Relaxed structures from a DFT study of the Ni adatom on Al/Ni-terminated D513 Ni2Al3(11-20)

They can include metastable forms and reference structures, such as a clean host or a free molecule. Learned potentials proposed many of the starting structures, and made any amorphous part.

A slab (Al60Ni41), relaxed in r2SCAN with the first 40 atoms held:
101
Lattice="9.7328 -6.9386 0 9.7328 6.9386 0 0 0 23" pbc="T T F"
Al 8.021 -4.626 6.5
Ni 10.444 -4.626 6.5
Al 12.888 -4.626 6.5
Ni 4.155 -2.313 6.5
Al 6.578 -2.313 6.5
Ni 9.022 -2.313 6.5
Al 11.444 -2.313 6.5
Ni 13.888 -2.313 6.5
Al 0 0 6.5
Al 4.866 0 6.5
Al 9.733 0 6.5
Al 14.599 0 6.5
Ni 5.578 2.313 6.5
Al 8.021 2.313 6.5
Ni 10.444 2.313 6.5
Al 12.888 2.313 6.5
Ni 15.31 2.313 6.5
Al 6.578 4.626 6.5
Ni 9.022 4.626 6.5
Al 11.444 4.626 6.5
Ni 9.022 -5.782 8.503
Al 4.866 -3.469 8.503
Al 9.733 -3.469 8.503
Al 3.155 -1.156 8.503
Ni 5.577 -1.156 8.503
Al 8.021 -1.156 8.503
Ni 10.444 -1.156 8.503
Al 12.888 -1.156 8.503
Ni 15.31 -1.156 8.503
Al 17.754 -1.156 8.503
Al 1.712 1.156 8.503
Ni 4.155 1.156 8.503
Al 6.578 1.156 8.503
Ni 9.022 1.156 8.503
Al 11.444 1.156 8.503
Ni 13.888 1.156 8.503
Al 16.311 1.156 8.503
Al 4.866 3.469 8.503
Al 9.733 3.469 8.503
Ni 10.444 5.782 8.503
Al 8.013 -4.63 10.511
Ni 10.444 -4.623 10.492
Al 12.893 -4.62 10.479
Ni 4.155 -2.315 10.492
Al 6.587 -2.309 10.51
Ni 9.021 -2.317 10.501
Al 11.45 -2.306 10.509
Ni 13.888 -2.307 10.497
Al 4.879 0 10.496
Al 9.731 -0.003 10.502
Al 14.601 0.004 10.502
Al 19.454 0.001 10.496
Ni 5.581 2.307 10.508
Al 8.018 2.308 10.513
Ni 10.445 2.307 10.496
Al 12.882 2.306 10.509
Ni 15.311 2.317 10.501
Al 6.581 4.631 10.513
Ni 9.018 4.633 10.508
Al 11.438 4.619 10.479
Al 3.17 -1.199 12.43
Al 1.697 1.199 12.431
Ni 8.998 -5.799 12.497
Al 4.863 -3.458 12.498
Al 9.737 -3.48 12.498
Al 14.57 -3.47 12.481
Al 8.04 -1.166 12.543
Ni 10.46 -1.152 12.485
Al 12.89 -1.152 12.536
Al 17.754 -1.152 12.541
Ni 5.602 -1.139 12.496
Ni 15.313 -1.138 12.494
Ni 4.14 1.13 12.493
Ni 9.019 1.139 12.494
Al 6.579 1.153 12.54
Al 11.442 1.153 12.535
Ni 13.873 1.153 12.485
Al 16.293 1.166 12.543
Al 9.76 3.471 12.481
Ni 10.46 5.809 12.493
Ni 2.436 0 14.345
Ni 10.475 -4.709 14.446
Ni 9.069 -2.357 14.441
Ni 13.915 -2.347 14.438
Ni 4.125 -2.229 14.444
Ni 10.418 2.347 14.437
Ni 5.593 2.376 14.421
Ni 15.264 2.357 14.441
Ni 9.006 4.565 14.421
Al 8.019 -4.589 14.486
Al 11.468 -2.379 14.482
Al 6.581 -2.349 14.486
Al 9.769 -0.007 14.537
Al 14.564 0.007 14.537
Al 8.012 2.325 14.502
Al 12.864 2.38 14.482
Al 6.588 4.615 14.502
Al 12.92 -4.611 14.598
Al 4.902 0.053 14.577
Al 11.413 4.613 14.596
Al 9.7 6.887 14.577

A slab (Al60Ni41), relaxed in r2SCAN with the first 40 atoms held:
101
Lattice="9.7328 -6.9386 0 9.7328 6.9386 0 0 0 23" pbc="T T F"
Al 8.021 -4.626 6.5
Ni 10.444 -4.626 6.5
Al 12.888 -4.626 6.5
Ni 4.155 -2.313 6.5
Al 6.578 -2.313 6.5
Ni 9.022 -2.313 6.5
Al 11.444 -2.313 6.5
Ni 13.888 -2.313 6.5
Al 0 0 6.5
Al 4.866 0 6.5
Al 9.733 0 6.5
Al 14.599 0 6.5
Ni 5.578 2.313 6.5
Al 8.021 2.313 6.5
Ni 10.444 2.313 6.5
Al 12.888 2.313 6.5
Ni 15.31 2.313 6.5
Al 6.578 4.626 6.5
Ni 9.022 4.626 6.5
Al 11.444 4.626 6.5
Ni 9.022 -5.782 8.503
Al 4.866 -3.469 8.503
Al 9.733 -3.469 8.503
Al 3.155 -1.156 8.503
Ni 5.577 -1.156 8.503
Al 8.021 -1.156 8.503
Ni 10.444 -1.156 8.503
Al 12.888 -1.156 8.503
Ni 15.31 -1.156 8.503
Al 17.754 -1.156 8.503
Al 1.712 1.156 8.503
Ni 4.155 1.156 8.503
Al 6.578 1.156 8.503
Ni 9.022 1.156 8.503
Al 11.444 1.156 8.503
Ni 13.888 1.156 8.503
Al 16.311 1.156 8.503
Al 4.866 3.469 8.503
Al 9.733 3.469 8.503
Ni 10.444 5.782 8.503
Al 8.018 -4.625 10.504
Ni 10.448 -4.626 10.502
Al 12.884 -4.628 10.505
Ni 4.151 -2.31 10.494
Al 6.582 -2.308 10.501
Ni 9.02 -2.308 10.49
Al 11.447 -2.309 10.507
Ni 13.883 -2.311 10.498
Al 0.003 0.002 10.497
Al 4.867 0.001 10.499
Al 9.727 0 10.504
Al 14.595 -0.001 10.495
Ni 5.584 2.308 10.495
Al 8.018 2.305 10.515
Ni 10.446 2.306 10.502
Al 12.884 2.31 10.502
Ni 15.314 2.309 10.495
Al 6.583 4.628 10.502
Ni 9.017 4.629 10.493
Al 11.449 4.63 10.504
Ni 9.014 -5.796 12.486
Al 9.735 -3.466 12.487
Al 3.158 -1.153 12.53
Al 8.024 -1.171 12.53
Al 12.885 -1.164 12.536
Al 17.756 -1.157 12.53
Ni 5.586 -1.141 12.486
Ni 10.447 -1.147 12.49
Ni 15.316 -1.142 12.479
Ni 4.147 1.147 12.484
Ni 9.018 1.132 12.521
Ni 13.878 1.141 12.478
Al 16.302 1.148 12.52
Al 1.708 1.16 12.537
Al 6.576 1.151 12.54
Al 11.446 1.157 12.533
Al 4.882 3.468 12.479
Al 9.73 3.476 12.475
Al 14.591 3.469 12.477
Ni 10.454 5.801 12.48
Ni 10.421 -4.608 14.447
Ni 8.984 -2.368 14.435
Ni 4.174 -2.325 14.428
Ni 13.939 -2.331 14.426
Ni 5.561 2.336 14.433
Ni 15.278 2.326 14.421
Ni 10.431 2.371 14.422
Ni 9.049 4.615 14.429
Al 7.994 -4.599 14.457
Al 12.887 -4.579 14.482
Al 6.569 -2.367 14.482
Al 11.489 -2.315 14.548
Al 4.859 0.005 14.541
Al 14.601 0.003 14.537
Al 19.453 -0.002 14.537
Al 8.011 2.369 14.478
Al 12.878 2.36 14.491
Al 6.6 4.603 14.5
Al 11.459 4.614 14.498
Al 9.815 0.035 14.575
Ni 10.08 -1.536 16.22

A slab (Al60Ni41), relaxed in r2SCAN with the first 40 atoms held:
101
Lattice="9.7328 -6.9386 0 9.7328 6.9386 0 0 0 23" pbc="T T F"
Al 8.021 -4.626 6.5
Ni 10.444 -4.626 6.5
Al 12.888 -4.626 6.5
Ni 4.155 -2.313 6.5
Al 6.578 -2.313 6.5
Ni 9.022 -2.313 6.5
Al 11.444 -2.313 6.5
Ni 13.888 -2.313 6.5
Al 0 0 6.5
Al 4.866 0 6.5
Al 9.733 0 6.5
Al 14.599 0 6.5
Ni 5.578 2.313 6.5
Al 8.021 2.313 6.5
Ni 10.444 2.313 6.5
Al 12.888 2.313 6.5
Ni 15.31 2.313 6.5
Al 6.578 4.626 6.5
Ni 9.022 4.626 6.5
Al 11.444 4.626 6.5
Ni 9.022 -5.782 8.503
Al 4.866 -3.469 8.503
Al 9.733 -3.469 8.503
Al 3.155 -1.156 8.503
Ni 5.577 -1.156 8.503
Al 8.021 -1.156 8.503
Ni 10.444 -1.156 8.503
Al 12.888 -1.156 8.503
Ni 15.31 -1.156 8.503
Al 17.754 -1.156 8.503
Al 1.712 1.156 8.503
Ni 4.155 1.156 8.503
Al 6.578 1.156 8.503
Ni 9.022 1.156 8.503
Al 11.444 1.156 8.503
Ni 13.888 1.156 8.503
Al 16.311 1.156 8.503
Al 4.866 3.469 8.503
Al 9.733 3.469 8.503
Ni 10.444 5.782 8.503
Al 8.019 -4.631 10.508
Ni 10.45 -4.625 10.497
Al 12.886 -4.626 10.5
Ni 4.153 -2.314 10.498
Al 6.584 -2.315 10.499
Ni 9.02 -2.311 10.5
Al 11.446 -2.313 10.499
Ni 13.884 -2.312 10.498
Al 4.867 -0.004 10.493
Al 9.732 0.004 10.491
Al 14.608 0 10.498
Al 19.458 0.001 10.501
Ni 5.578 2.31 10.502
Al 8.016 2.314 10.498
Ni 10.448 2.315 10.497
Al 12.885 2.308 10.507
Ni 15.318 2.308 10.499
Al 6.581 4.628 10.509
Ni 9.014 4.63 10.499
Al 11.449 4.633 10.508
Ni 9.021 -5.785 12.502
Al 9.725 -3.471 12.492
Al 14.598 -3.467 12.494
Al 3.162 -1.164 12.542
Al 8.019 -1.162 12.529
Ni 15.314 -1.151 12.499
Al 17.756 -1.154 12.544
Ni 5.591 -1.15 12.471
Ni 10.445 -1.132 12.479
Al 12.905 -1.143 12.491
Al 1.698 1.143 12.499
Ni 4.15 1.133 12.485
Ni 9.012 1.149 12.469
Ni 13.885 1.139 12.484
Al 6.583 1.158 12.523
Al 11.441 1.163 12.539
Al 16.31 1.152 12.543
Al 9.733 3.473 12.485
Al 14.602 3.464 12.485
Ni 10.452 5.798 12.488
Ni 4.181 -2.341 14.434
Ni 9.03 -2.32 14.441
Al 11.433 -2.201 14.402
Al 3.197 2.24 14.43
Ni 5.588 2.318 14.427
Ni 10.423 2.339 14.433
Ni 15.286 2.32 14.437
Ni 9.047 4.617 14.438
Al 9.739 -6.931 14.547
Al 8.016 -4.589 14.497
Ni 10.435 -4.604 14.489
Al 6.583 -2.361 14.499
Ni 13.873 -2.357 14.488
Al 4.928 -0.029 14.534
Al 9.674 0.033 14.533
Al 14.581 -0.013 14.548
Al 12.878 2.348 14.496
Al 8.021 2.36 14.498
Al 6.578 4.589 14.499
Al 11.458 4.587 14.494
Ni 11.89 -3.594 16.086

A slab (Al60Ni41), relaxed in r2SCAN with the first 40 atoms held:
101
Lattice="9.7328 -6.9386 0 9.7328 6.9386 0 0 0 23" pbc="T T F"
Al 8.021 -4.626 6.5
Ni 10.444 -4.626 6.5
Al 12.888 -4.626 6.5
Ni 4.155 -2.313 6.5
Al 6.578 -2.313 6.5
Ni 9.022 -2.313 6.5
Al 11.444 -2.313 6.5
Ni 13.888 -2.313 6.5
Al 0 0 6.5
Al 4.866 0 6.5
Al 9.733 0 6.5
Al 14.599 0 6.5
Ni 5.578 2.313 6.5
Al 8.021 2.313 6.5
Ni 10.444 2.313 6.5
Al 12.888 2.313 6.5
Ni 15.31 2.313 6.5
Al 6.578 4.626 6.5
Ni 9.022 4.626 6.5
Al 11.444 4.626 6.5
Ni 9.022 -5.782 8.503
Al 4.866 -3.469 8.503
Al 9.733 -3.469 8.503
Al 3.155 -1.156 8.503
Ni 5.577 -1.156 8.503
Al 8.021 -1.156 8.503
Ni 10.444 -1.156 8.503
Al 12.888 -1.156 8.503
Ni 15.31 -1.156 8.503
Al 17.754 -1.156 8.503
Al 1.712 1.156 8.503
Ni 4.155 1.156 8.503
Al 6.578 1.156 8.503
Ni 9.022 1.156 8.503
Al 11.444 1.156 8.503
Ni 13.888 1.156 8.503
Al 16.311 1.156 8.503
Al 4.866 3.469 8.503
Al 9.733 3.469 8.503
Ni 10.444 5.782 8.503
Al 9.727 -6.934 10.501
Al 8.018 -4.633 10.512
Ni 10.447 -4.624 10.493
Al 12.885 -4.624 10.499
Ni 4.151 -2.313 10.495
Al 6.58 -2.315 10.499
Ni 9.018 -2.314 10.493
Al 11.447 -2.305 10.512
Ni 13.88 -2.307 10.502
Al 4.866 0 10.493
Al 9.739 -0.005 10.501
Al 14.599 0 10.502
Ni 5.581 2.313 10.495
Al 8.015 2.313 10.497
Ni 10.45 2.308 10.495
Al 12.886 2.306 10.507
Ni 15.318 2.307 10.502
Al 6.579 4.633 10.507
Ni 9.016 4.63 10.495
Al 11.45 4.626 10.497
Ni 9.021 -5.785 12.513
Al 9.733 -3.469 12.485
Al 3.159 -1.164 12.532
Ni 10.445 -1.154 12.515
Al 17.755 -1.156 12.534
Ni 5.582 -1.141 12.475
Al 8.014 -1.14 12.496
Ni 15.314 -1.138 12.491
Al 1.718 1.139 12.497
Ni 4.15 1.141 12.476
Ni 13.885 1.139 12.491
Al 6.573 1.164 12.532
Ni 9.01 1.153 12.469
Al 11.443 1.156 12.535
Al 4.87 3.472 12.483
Al 9.733 3.469 12.478
Al 14.596 3.467 12.483
Ni 10.456 5.785 12.47
Al 12.88 -1.164 12.558
Al 16.319 1.165 12.558
Ni 10.449 -4.686 14.422
Ni 4.176 -2.332 14.431
Ni 9.013 -2.254 14.422
Ni 13.901 -2.338 14.441
Ni 5.557 2.333 14.431
Ni 10.421 2.339 14.431
Ni 15.299 2.338 14.442
Ni 9.045 4.6 14.431
Al 12.89 -4.603 14.469
Al 6.575 -2.335 14.468
Al 4.866 0 14.535
Al 9.723 0.041 14.527
Al 12.882 2.347 14.496
Al 8.008 2.354 14.493
Al 6.584 4.592 14.496
Al 11.457 4.585 14.493
Al 9.738 6.899 14.527
Al 8.028 -4.57 14.572
Al 11.44 -2.365 14.573
Al 14.599 0 14.553
Ni 9.759 -3.453 16.179

A slab (Al60Ni41), relaxed in r2SCAN with the first 40 atoms held:
101
Lattice="9.7328 -6.9386 0 9.7328 6.9386 0 0 0 23" pbc="T T F"
Al 8.021 -4.626 6.5
Ni 10.444 -4.626 6.5
Al 12.888 -4.626 6.5
Ni 4.155 -2.313 6.5
Al 6.578 -2.313 6.5
Ni 9.022 -2.313 6.5
Al 11.444 -2.313 6.5
Ni 13.888 -2.313 6.5
Al 0 0 6.5
Al 4.866 0 6.5
Al 9.733 0 6.5
Al 14.599 0 6.5
Ni 5.578 2.313 6.5
Al 8.021 2.313 6.5
Ni 10.444 2.313 6.5
Al 12.888 2.313 6.5
Ni 15.31 2.313 6.5
Al 6.578 4.626 6.5
Ni 9.022 4.626 6.5
Al 11.444 4.626 6.5
Ni 9.022 -5.782 8.503
Al 4.866 -3.469 8.503
Al 9.733 -3.469 8.503
Al 3.155 -1.156 8.503
Ni 5.577 -1.156 8.503
Al 8.021 -1.156 8.503
Ni 10.444 -1.156 8.503
Al 12.888 -1.156 8.503
Ni 15.31 -1.156 8.503
Al 17.754 -1.156 8.503
Al 1.712 1.156 8.503
Ni 4.155 1.156 8.503
Al 6.578 1.156 8.503
Ni 9.022 1.156 8.503
Al 11.444 1.156 8.503
Ni 13.888 1.156 8.503
Al 16.311 1.156 8.503
Al 4.866 3.469 8.503
Al 9.733 3.469 8.503
Ni 10.444 5.782 8.503
Al 8.019 -4.63 10.51
Ni 10.449 -4.625 10.498
Al 12.886 -4.626 10.498
Ni 4.152 -2.315 10.498
Al 6.584 -2.316 10.498
Ni 9.021 -2.31 10.501
Al 11.446 -2.313 10.498
Ni 13.883 -2.313 10.498
Al 4.869 -0.005 10.489
Al 9.73 0.006 10.49
Al 14.609 -0.001 10.499
Al 19.456 0.001 10.499
Ni 5.578 2.31 10.501
Al 8.016 2.316 10.498
Ni 10.447 2.315 10.498
Al 12.884 2.306 10.508
Ni 15.319 2.307 10.5
Al 6.58 4.63 10.51
Ni 9.013 4.632 10.5
Al 11.448 4.632 10.508
Ni 9.022 -5.785 12.504
Al 9.73 -3.471 12.496
Al 3.16 -1.165 12.541
Ni 5.589 -1.151 12.468
Al 8.016 -1.16 12.524
Ni 15.31 -1.154 12.504
Al 17.755 -1.153 12.549
Ni 10.444 -1.128 12.475
Al 12.903 -1.142 12.49
Al 1.696 1.142 12.49
Ni 4.156 1.128 12.475
Ni 13.883 1.138 12.488
Al 6.583 1.16 12.524
Ni 9.01 1.151 12.468
Al 11.439 1.165 12.541
Al 16.31 1.153 12.549
Al 4.869 3.471 12.496
Al 9.731 3.476 12.486
Al 14.601 3.463 12.486
Ni 10.449 5.8 12.488
Ni 4.18 -2.341 14.433
Ni 9.017 -2.315 14.433
Al 11.408 -2.2 14.399
Al 3.191 2.199 14.399
Ni 5.582 2.315 14.433
Ni 10.419 2.341 14.433
Ni 15.286 2.317 14.44
Ni 9.046 4.621 14.44
Al 8.028 -4.587 14.501
Ni 10.47 -4.576 14.504
Al 6.581 -2.365 14.497
Ni 13.862 -2.362 14.504
Al 4.935 -0.035 14.532
Al 9.664 0.035 14.532
Al 12.876 2.349 14.495
Al 8.019 2.365 14.497
Al 6.572 4.587 14.501
Al 11.456 4.59 14.495
Al 9.755 -6.92 14.55
Al 14.577 -0.018 14.55
Ni 12.168 -3.469 16.064
